Relaxed point defects in Mg2Ge2AlP5 (I-4)

Each is one defect in a periodic cell, named by the atoms that it adds and removes. Nearby atoms may have rearranged, and its site needn't be the most stable one. Unless it was free, the lattice is the bulk crystal's, which may come from another functional.

Al in place of one Mg atom (Al37Ge72Mg71P180, charge +1), relaxed in r2SCAN:
360
Lattice="17.0696 0 0 0 17.0696 0 8.5348 8.5348 26.8335" pbc="T T T"
Ge 8.535 2.846 0.003
Ge 2.844 8.54 0
Ge 8.537 8.536 0.001
Ge 14.224 8.533 -0.002
Mg 5.691 11.381 -0.002
Mg 17.07 11.379 0.014
Ge 2.847 14.225 -0.001
Ge 8.533 14.223 0
Ge 14.228 14.222 0
P 1.522 1.493 1.36
P 7.207 1.494 1.376
P 12.892 1.5 1.361
P 4.178 4.19 1.363
P 9.864 4.195 1.377
P 15.549 4.196 1.36
P 1.518 7.182 1.368
P 7.208 7.189 1.375
P 12.896 7.187 1.373
P 4.172 9.886 1.373
P 9.865 9.882 1.375
P 15.552 9.87 1.384
P 1.518 12.889 1.385
P 7.206 12.878 1.375
P 12.899 12.874 1.372
P 4.175 15.572 1.373
P 9.862 15.57 1.375
P 15.554 15.578 1.37
Al 5.691 2.849 2.626
Al 11.38 2.839 2.627
Al 17.07 2.845 2.598
Al 5.691 8.538 2.628
Al 11.382 8.536 2.633
Al 17.071 8.519 2.636
Al 5.689 14.222 2.634
Al 11.379 14.22 2.628
Al 17.069 14.241 2.637
Al 2.859 5.694 2.666
Al 8.538 5.694 2.688
Al 14.221 5.685 2.675
Al 2.843 11.38 2.688
Al 8.535 11.379 2.685
Al 14.227 11.379 2.687
Al 2.849 17.073 2.675
Al 8.533 17.066 2.688
Al 14.211 17.066 2.666
P 4.372 1.363 3.942
P 10.067 1.359 3.947
P 15.745 1.371 3.915
P 1.325 4.32 3.915
P 7.005 4.329 3.946
P 12.698 4.326 3.943
P 4.377 7.05 3.943
P 1.306 10.016 3.945
P 7.004 10.019 3.945
P 10.066 12.739 3.944
P 15.762 12.744 3.944
P 12.693 15.709 3.942
P 10.074 7.05 3.955
P 15.757 7.017 3.96
P 12.695 10.02 3.951
P 4.375 12.739 3.951
P 1.313 15.742 3.962
P 6.995 15.711 3.955
Mg 8.536 2.845 5.309
Mg 14.218 2.83 5.287
Mg 2.853 2.86 5.286
Ge 5.692 5.692 5.316
Ge 11.388 5.682 5.322
Ge 17.102 5.662 5.306
Mg 2.852 8.543 5.3
Mg 8.533 8.536 5.312
Mg 14.232 8.532 5.303
Ge 5.692 11.376 5.323
Ge 11.379 11.383 5.322
Ge 17.068 11.38 5.319
Mg 2.838 14.226 5.305
Mg 8.538 14.224 5.31
Mg 14.218 14.217 5.301
Ge 5.681 17.078 5.323
Ge 11.379 17.065 5.317
Ge 17.038 17.1 5.307
P 15.734 4.323 6.703
P 4.292 4.39 6.67
P 9.989 4.4 6.676
P 12.823 6.942 6.674
P 7.081 6.975 6.68
P 18.456 6.973 6.66
P 4.296 10.087 6.683
P 9.989 10.088 6.677
P 15.671 10.091 6.669
P 7.081 12.672 6.675
P 12.775 12.671 6.683
P 18.468 12.667 6.67
P 4.247 15.818 6.676
P 9.99 15.783 6.68
P 15.684 15.787 6.66
P 7.083 18.359 6.676
P 12.778 18.369 6.671
P 18.409 18.436 6.704
Al 17.071 2.844 8.033
Ge 2.81 5.66 7.951
Ge 8.536 5.687 7.988
Ge 14.248 5.662 8.02
Ge 2.845 11.379 7.986
Ge 8.534 11.38 7.986
Ge 14.227 11.379 7.986
Ge 2.823 17.095 8.024
Ge 8.535 17.07 7.988
Ge 14.261 17.101 7.951
Mg 5.697 2.847 8.07
Mg 11.375 2.843 8.07
Mg 5.667 8.507 8.081
Mg 11.4 8.519 8.054
Mg 17.067 8.542 8.056
Mg 5.671 14.24 8.054
Mg 17.072 14.218 8.056
Mg 11.405 14.251 8.081
P 18.576 4.204 9.315
P 15.565 18.555 9.316
P 7.288 4.28 9.369
P 12.983 4.27 9.378
P 4.043 7.043 9.37
P 9.786 7.101 9.358
P 15.486 7.097 9.368
P 7.282 9.963 9.36
P 12.981 9.964 9.362
P 18.665 9.965 9.362
P 4.09 12.794 9.363
P 9.789 12.797 9.359
P 15.477 12.793 9.361
P 7.286 15.657 9.358
P 13.028 15.717 9.369
P 18.653 15.66 9.369
P 4.089 18.49 9.379
P 9.783 18.479 9.369
Mg 5.686 5.681 10.714
Mg 11.374 5.697 10.718
Mg 17.064 5.696 10.728
Ge 8.536 8.535 10.707
Ge 14.224 8.534 10.716
Ge 19.905 8.528 10.711
Mg 5.694 11.382 10.71
Mg 11.377 11.377 10.708
Mg 17.07 11.379 10.712
Ge 8.536 14.224 10.709
Ge 14.235 14.23 10.709
Ge 19.915 14.222 10.718
Mg 5.698 17.061 10.718
Mg 11.384 17.078 10.714
Mg 17.077 17.064 10.728
Ge 8.536 19.915 10.713
Ge 14.261 19.948 10.724
Ge 19.882 19.884 10.724
P 4.234 4.108 12.046
P 4.271 9.785 12.049
P 12.8 12.974 12.047
P 12.839 18.651 12.043
P 9.97 4.094 12.059
P 15.664 4.12 12.09
P 7.109 7.273 12.052
P 12.801 7.276 12.062
P 18.494 7.271 12.066
P 9.957 9.793 12.06
P 15.652 9.789 12.06
P 7.114 12.968 12.061
P 18.485 12.969 12.061
P 4.268 15.483 12.061
P 9.961 15.487 12.054
P 15.645 15.489 12.064
P 18.477 18.641 12.089
P 7.101 18.665 12.059
Mg 8.538 5.688 13.408
Mg 14.221 5.706 13.432
Mg 19.914 5.695 13.434
Ge 5.692 8.532 13.41
Ge 11.378 8.538 13.413
Ge 17.065 8.53 13.419
Mg 8.535 11.379 13.415
Mg 14.221 11.382 13.407
Mg 19.918 11.377 13.407
Ge 5.693 14.224 13.413
Ge 11.379 14.226 13.408
Ge 17.072 14.23 13.418
Mg 8.533 17.073 13.409
Mg 14.227 17.065 13.434
Mg 19.919 17.054 13.432
Ge 5.668 19.914 13.407
Ge 11.406 19.915 13.406
Ge 17.071 19.915 13.444
P 10.139 18.491 14.746
P 6.935 21.338 14.746
P 10.122 7.114 14.761
P 15.815 7.115 14.777
P 21.505 7.118 14.766
P 6.945 9.955 14.761
P 12.635 9.959 14.76
P 18.33 9.955 14.758
P 10.124 12.805 14.76
P 15.81 12.804 14.757
P 21.504 12.801 14.759
P 6.949 15.647 14.76
P 12.636 15.64 14.765
P 18.324 15.644 14.775
P 15.81 18.492 14.779
P 21.494 18.493 14.766
P 12.647 21.336 14.766
P 18.331 21.337 14.779
Ge 5.689 5.689 16.116
Ge 11.377 5.688 16.115
Ge 17.071 5.692 16.13
Mg 8.534 8.535 16.114
Mg 14.22 8.539 16.118
Mg 19.914 8.536 16.117
Ge 5.69 11.379 16.117
Ge 11.378 11.381 16.117
Ge 17.071 11.382 16.113
Mg 8.536 14.226 16.114
Mg 14.225 14.222 16.117
Mg 19.919 14.221 16.116
Ge 5.694 17.072 16.115
Ge 11.384 17.07 16.117
Ge 17.069 17.066 16.13
Mg 8.536 19.914 16.09
Mg 14.224 19.917 16.127
Mg 19.916 19.912 16.128
P 7.126 6.935 17.459
P 12.812 6.936 17.46
P 18.509 6.94 17.468
P 9.944 10.131 17.46
P 15.636 10.133 17.459
P 21.325 10.13 17.462
P 7.125 12.63 17.46
P 12.814 12.628 17.462
P 18.506 12.628 17.46
P 9.945 15.824 17.46
P 15.631 15.818 17.467
P 21.328 15.823 17.458
P 7.131 18.324 17.453
P 12.814 18.318 17.465
P 18.505 18.316 17.469
P 9.939 21.506 17.453
P 15.635 21.512 17.469
P 21.327 21.511 17.465
Mg 11.38 8.536 18.766
Mg 17.069 8.537 18.767
Mg 22.761 8.533 18.765
Ge 8.535 11.382 18.841
Ge 14.225 11.38 18.842
Ge 19.914 11.379 18.842
Mg 11.38 14.227 18.765
Mg 17.071 14.223 18.767
Mg 22.76 14.225 18.766
Ge 8.534 17.072 18.84
Ge 14.224 17.07 18.847
Ge 19.919 17.068 18.845
Mg 11.376 19.916 18.765
Mg 17.069 19.913 18.77
Mg 22.764 19.914 18.766
Ge 8.535 22.757 18.841
Ge 14.222 22.761 18.847
Ge 19.916 22.758 18.848
P 9.822 7.138 20.154
P 15.512 7.141 20.157
P 21.204 7.139 20.157
P 7.248 9.931 20.155
P 12.937 9.932 20.156
P 18.628 9.93 20.157
P 9.823 12.83 20.156
P 15.512 12.829 20.156
P 21.201 12.829 20.156
P 7.248 15.622 20.154
P 12.936 15.62 20.158
P 18.628 15.62 20.156
P 9.823 18.519 20.156
P 15.512 18.519 20.159
P 21.205 18.52 20.157
P 7.248 21.311 20.157
P 12.934 21.31 20.156
P 18.626 21.309 20.159
Ge 8.533 8.532 21.512
Ge 14.225 8.537 21.513
Ge 19.915 8.535 21.512
Mg 11.38 11.381 21.525
Mg 17.07 11.38 21.522
Mg 22.76 11.38 21.524
Ge 8.537 14.228 21.512
Ge 14.226 14.226 21.514
Ge 19.913 14.223 21.512
Mg 11.38 17.071 21.524
Mg 17.072 17.07 21.525
Mg 22.761 17.069 21.524
Ge 8.536 19.915 21.512
Ge 14.221 19.914 21.513
Ge 19.915 19.913 21.514
Mg 11.38 22.762 21.523
Mg 17.068 22.759 21.525
Mg 22.759 22.758 21.525
P 9.895 9.847 22.887
P 15.588 9.848 22.888
P 21.274 9.848 22.889
P 12.867 12.913 22.89
P 18.552 12.912 22.888
P 24.245 12.913 22.887
P 9.897 15.54 22.89
P 15.586 15.539 22.89
P 21.275 15.538 22.887
P 12.863 18.601 22.891
P 18.555 18.602 22.891
P 24.244 18.603 22.888
P 9.897 21.229 22.886
P 15.583 21.226 22.889
P 21.275 21.227 22.89
P 12.865 24.292 22.889
P 18.555 24.291 22.889
P 24.243 24.289 22.89
Al 8.536 11.38 24.142
Al 14.228 11.38 24.145
Al 19.911 11.379 24.143
Al 8.536 17.073 24.145
Al 14.225 17.07 24.146
Al 19.916 17.069 24.146
Al 8.535 22.756 24.145
Al 14.224 22.759 24.146
Al 19.914 22.759 24.146
Al 11.379 8.534 24.2
Al 17.07 8.535 24.201
Al 22.757 8.532 24.199
Al 11.383 14.228 24.2
Al 17.07 14.226 24.202
Al 22.76 14.226 24.198
Al 11.379 19.916 24.201
Al 17.069 19.914 24.203
Al 22.761 19.915 24.201
P 12.73 10.051 25.458
P 18.415 10.054 25.463
P 24.105 10.053 25.455
P 10.035 12.708 25.456
P 15.724 12.706 25.463
P 21.41 12.708 25.456
P 12.727 15.746 25.465
P 18.417 15.744 25.462
P 24.106 15.745 25.458
P 10.03 18.402 25.466
P 15.723 18.396 25.463
P 21.414 18.398 25.461
P 12.726 21.432 25.462
P 18.416 21.432 25.462
P 24.11 21.428 25.466
P 10.033 24.083 25.46
P 15.723 24.085 25.46
P 21.414 24.084 25.464
Mg 8.534 8.534 26.82
Mg 14.227 8.533 26.828
Ge 11.383 11.38 26.823
Ge 22.757 11.38 26.821
Mg 8.536 14.226 26.82
Mg 14.23 14.228 26.828
Mg 19.913 14.225 26.829
Mg 19.914 19.914 26.83
Mg 19.909 25.601 26.828

Ge in place of one Al atom (Al35Ge73Mg72P180, charge +1), relaxed in r2SCAN:
360
Lattice="17.0696 0 0 0 17.0696 0 8.5348 8.5348 26.8335" pbc="T T T"
Ge 8.535 2.846 0.001
Mg 11.376 5.691 -0.003
Ge 8.533 8.536 0.001
Ge 14.223 8.534 0.001
Mg 0 11.38 0.003
Mg 5.691 11.38 0.001
Mg 11.378 11.381 0
Ge 2.845 14.225 0.001
Ge 8.535 14.224 0
P 1.483 1.5 1.359
P 7.206 1.496 1.369
P 12.901 1.5 1.375
P 4.168 4.191 1.376
P 9.863 4.195 1.37
P 15.583 4.192 1.359
P 1.515 7.19 1.372
P 7.206 7.186 1.373
P 12.906 7.172 1.372
P 4.169 9.883 1.373
P 9.864 9.88 1.373
P 15.55 9.88 1.373
P 1.518 12.88 1.374
P 7.205 12.881 1.373
P 12.9 12.878 1.372
P 4.161 15.588 1.373
P 9.863 15.573 1.373
P 15.554 15.571 1.373
Al 5.697 2.843 2.629
Al 11.371 2.846 2.629
Ge 17.066 2.846 2.634
Al 5.687 8.535 2.627
Al 11.382 8.531 2.631
Al 17.07 8.541 2.629
Al 5.687 14.23 2.632
Al 11.381 14.224 2.626
Al 17.068 14.219 2.63
Al 2.847 5.697 2.664
Al 8.534 5.691 2.685
Al 14.218 5.693 2.714
Al 2.843 11.379 2.687
Al 8.534 11.38 2.687
Al 14.225 11.38 2.687
Al 2.849 17.067 2.715
Al 8.535 17.069 2.683
Al 14.219 17.062 2.664
P 4.383 1.361 3.943
P 10.069 1.357 3.942
P 6.998 4.332 3.942
P 12.686 4.33 3.943
P 4.367 7.045 3.94
P 10.068 7.047 3.942
P 15.758 7.045 3.942
P 1.31 10.018 3.944
P 6.999 10.018 3.943
P 12.693 10.019 3.94
P 4.375 12.74 3.94
P 10.07 12.741 3.943
P 15.756 12.742 3.944
P 1.31 15.713 3.944
P 7.001 15.714 3.941
P 12.699 15.715 3.941
P 15.758 1.393 3.963
P 1.307 4.297 3.963
Mg 2.868 2.812 5.336
Mg 8.534 2.845 5.304
Mg 14.199 2.878 5.337
Ge 5.688 5.692 5.32
Ge 11.375 5.695 5.329
Ge 17.035 5.683 5.337
Mg 2.845 8.539 5.306
Mg 8.535 8.536 5.308
Mg 14.221 8.541 5.312
Ge 5.69 11.381 5.321
Ge 11.38 11.379 5.321
Ge 17.068 11.38 5.32
Mg 2.848 14.217 5.312
Mg 8.534 14.224 5.306
Mg 14.222 14.221 5.306
Ge 5.694 17.065 5.328
Ge 11.38 17.067 5.321
Ge 17.103 17.077 5.336
P 4.288 4.402 6.669
P 9.981 4.399 6.672
P 15.665 4.396 6.698
P 7.086 6.977 6.673
P 12.779 6.98 6.676
P 18.471 6.956 6.654
P 4.291 10.093 6.672
P 9.982 10.092 6.674
P 15.675 10.092 6.672
P 7.086 12.669 6.673
P 12.778 12.667 6.674
P 18.462 12.667 6.673
P 4.291 15.779 6.675
P 9.983 15.782 6.673
P 15.666 15.803 6.653
P 7.089 18.36 6.674
P 12.779 18.358 6.669
P 18.474 18.362 6.699
Ge 2.846 5.684 7.998
Ge 8.535 5.689 7.992
Ge 14.213 5.695 8.008
Ge 2.844 11.38 7.99
Ge 8.532 11.38 7.99
Ge 14.227 11.38 7.991
Ge 2.857 17.062 8.008
Ge 8.535 17.069 7.994
Ge 14.221 17.075 7.997
Mg 5.691 2.846 8.066
Mg 11.377 2.845 8.066
Mg 17.069 2.844 8.092
Mg 5.689 8.536 8.064
Mg 11.378 8.539 8.069
Mg 17.07 8.526 8.055
Mg 5.69 14.22 8.07
Mg 11.379 14.222 8.066
Mg 17.068 14.235 8.054
P 7.286 4.279 9.368
P 12.969 4.275 9.376
P 18.669 4.279 9.378
P 4.093 7.101 9.366
P 9.783 7.1 9.367
P 15.475 7.101 9.37
P 7.285 9.968 9.366
P 12.978 9.97 9.368
P 18.664 9.961 9.359
P 4.091 12.788 9.37
P 9.782 12.791 9.367
P 15.476 12.799 9.36
P 7.286 15.657 9.368
P 12.976 15.659 9.367
P 18.663 15.657 9.371
P 4.099 18.484 9.375
P 9.783 18.48 9.368
P 15.467 18.479 9.377
Mg 5.69 5.69 10.719
Mg 11.375 5.692 10.725
Mg 17.069 5.692 10.726
Ge 8.533 8.534 10.716
Ge 14.225 8.537 10.719
Ge 19.914 8.535 10.717
Mg 5.691 11.378 10.719
Mg 11.379 11.38 10.718
Mg 17.069 11.379 10.71
Ge 8.535 14.224 10.718
Ge 14.226 14.225 10.719
Ge 19.912 14.219 10.72
Mg 5.694 17.067 10.723
Mg 11.378 17.069 10.72
Mg 17.069 17.068 10.725
Ge 8.535 19.915 10.718
Ge 14.221 19.915 10.727
Ge 19.917 19.912 10.728
P 4.271 4.104 12.07
P 9.957 4.103 12.068
P 15.647 4.104 12.07
P 7.109 7.277 12.065
P 12.8 7.28 12.066
P 18.49 7.28 12.068
P 4.268 9.793 12.066
P 9.957 9.793 12.064
P 15.649 9.796 12.065
P 7.11 12.967 12.066
P 12.802 12.965 12.066
P 18.488 12.961 12.066
P 4.267 15.481 12.065
P 9.959 15.481 12.067
P 15.649 15.481 12.068
P 7.112 18.656 12.067
P 12.797 18.655 12.07
P 18.489 18.655 12.07
Mg 8.533 5.692 13.42
Mg 14.222 5.693 13.421
Mg 19.914 5.692 13.42
Ge 5.689 8.534 13.418
Ge 11.378 8.537 13.417
Ge 17.068 8.538 13.419
Mg 8.534 11.379 13.419
Mg 14.224 11.379 13.422
Mg 19.914 11.378 13.421
Ge 5.69 14.225 13.417
Ge 11.381 14.223 13.418
Ge 17.069 14.221 13.419
Mg 8.536 17.069 13.42
Mg 14.225 17.069 13.421
Mg 19.915 17.067 13.421
Ge 5.692 19.914 13.42
Ge 11.376 19.914 13.421
Ge 17.069 19.916 13.42
P 10.123 7.116 14.768
P 15.812 7.115 14.768
P 21.502 7.114 14.769
P 6.946 9.956 14.768
P 12.635 9.956 14.769
P 18.326 9.956 14.771
P 10.122 12.803 14.768
P 15.811 12.804 14.77
P 21.502 12.804 14.767
P 6.946 15.646 14.767
P 12.637 15.645 14.768
P 18.325 15.644 14.768
P 10.123 18.492 14.772
P 15.813 18.493 14.77
P 21.502 18.494 14.768
P 6.947 21.336 14.77
P 12.636 21.335 14.768
P 18.326 21.337 14.768
Ge 5.689 5.689 16.12
Ge 11.38 5.691 16.119
Ge 17.069 5.691 16.12
Mg 8.533 8.535 16.118
Mg 14.224 8.535 16.118
Mg 19.914 8.533 16.118
Ge 5.688 11.38 16.119
Ge 11.378 11.379 16.121
Ge 17.07 11.382 16.121
Mg 8.535 14.225 16.117
Mg 14.223 14.224 16.118
Mg 19.915 14.225 16.116
Ge 5.688 17.069 16.118
Ge 11.382 17.069 16.122
Ge 17.069 17.067 16.121
Mg 8.534 19.914 16.118
Mg 14.224 19.915 16.117
Mg 19.913 19.914 16.117
P 7.124 6.937 17.466
P 12.814 6.939 17.466
P 18.504 6.937 17.467
P 9.944 10.131 17.467
P 15.636 10.131 17.465
P 21.323 10.13 17.466
P 7.123 12.63 17.465
P 12.814 12.627 17.466
P 18.505 12.63 17.465
P 9.945 15.821 17.466
P 15.634 15.82 17.466
P 21.324 15.821 17.464
P 7.122 18.319 17.464
P 12.816 18.319 17.466
P 18.504 18.317 17.466
P 9.947 21.509 17.464
P 15.634 21.51 17.466
P 21.323 21.509 17.466
Mg 11.381 8.535 18.767
Mg 17.069 8.534 18.767
Mg 22.758 8.533 18.766
Ge 8.534 11.382 18.841
Ge 14.226 11.379 18.843
Ge 19.912 11.379 18.842
Mg 11.383 14.226 18.767
Mg 17.07 14.225 18.767
Mg 22.758 14.225 18.767
Ge 8.533 17.071 18.841
Ge 14.226 17.07 18.845
Ge 19.916 17.07 18.843
Mg 11.38 19.914 18.767
Mg 17.069 19.913 18.767
Mg 22.759 19.914 18.768
Ge 8.535 22.757 18.841
Ge 14.224 22.759 18.845
Ge 19.913 22.757 18.845
P 9.822 7.137 20.157
P 15.512 7.14 20.161
P 21.201 7.139 20.16
P 7.245 9.932 20.156
P 12.939 9.931 20.159
P 18.624 9.932 20.16
P 9.824 12.83 20.156
P 15.516 12.827 20.16
P 21.199 12.829 20.158
P 7.246 15.622 20.157
P 12.939 15.62 20.161
P 18.626 15.621 20.16
P 9.821 18.519 20.158
P 15.512 18.519 20.161
P 21.202 18.519 20.16
P 7.248 21.31 20.159
P 12.936 21.31 20.159
P 18.625 21.309 20.161
Ge 8.532 8.533 21.505
Ge 14.225 8.536 21.514
Ge 19.913 8.536 21.511
Mg 11.381 11.38 21.52
Mg 17.07 11.38 21.533
Mg 22.758 11.381 21.518
Ge 8.537 14.227 21.506
Ge 14.228 14.224 21.512
Ge 19.913 14.224 21.513
Mg 11.381 17.073 21.521
Mg 17.07 17.071 21.525
Mg 22.759 17.071 21.524
Ge 8.536 19.916 21.514
Ge 14.222 19.914 21.514
Ge 19.914 19.913 21.514
Mg 11.381 22.76 21.523
Mg 17.068 22.759 21.526
Mg 22.757 22.756 21.522
P 9.895 9.844 22.884
P 15.58 9.848 22.9
P 21.277 9.849 22.888
P 12.862 12.912 22.89
P 18.558 12.913 22.9
P 24.243 12.916 22.884
P 9.893 15.541 22.886
P 15.585 15.538 22.891
P 21.274 15.537 22.892
P 12.863 18.6 22.893
P 18.554 18.602 22.894
P 24.242 18.604 22.894
P 9.898 21.228 22.892
P 15.583 21.226 22.892
P 21.273 21.229 22.892
P 12.864 24.293 22.894
P 18.554 24.293 22.891
P 24.245 24.289 22.887
Al 8.535 11.38 24.123
Al 14.218 11.382 24.15
Al 19.92 11.378 24.149
Al 8.536 17.073 24.143
Al 14.227 17.071 24.147
Al 19.913 17.069 24.147
Al 8.534 22.758 24.143
Al 14.226 22.76 24.147
Al 19.911 22.759 24.146
Al 11.376 8.533 24.198
Al 17.072 8.536 24.204
Al 22.753 8.525 24.189
Al 11.385 14.237 24.19
Al 17.067 14.225 24.205
Al 22.762 14.227 24.196
Al 11.381 19.915 24.204
Al 17.069 19.915 24.203
Al 22.757 19.916 24.204
P 24.112 10.047 25.443
P 10.027 12.714 25.443
P 12.71 10.052 25.476
P 18.419 10.057 25.465
P 15.719 12.704 25.465
P 21.427 12.709 25.475
P 12.728 15.742 25.464
P 18.415 15.743 25.464
P 24.104 15.743 25.462
P 10.03 18.399 25.464
P 15.721 18.398 25.464
P 21.412 18.396 25.465
P 12.727 21.435 25.466
P 18.416 21.432 25.463
P 24.11 21.432 25.464
P 10.034 24.087 25.462
P 15.723 24.087 25.462
P 21.411 24.089 25.463
Mg 14.227 8.534 26.831
Mg 19.91 8.532 26.83
Ge 11.372 11.411 26.822
Ge 22.765 11.351 26.821
Mg 14.228 14.228 26.83
Mg 8.562 14.25 26.802
Ge 11.383 17.075 26.829
Ge 22.757 22.757 26.828
Mg 25.576 25.58 26.803
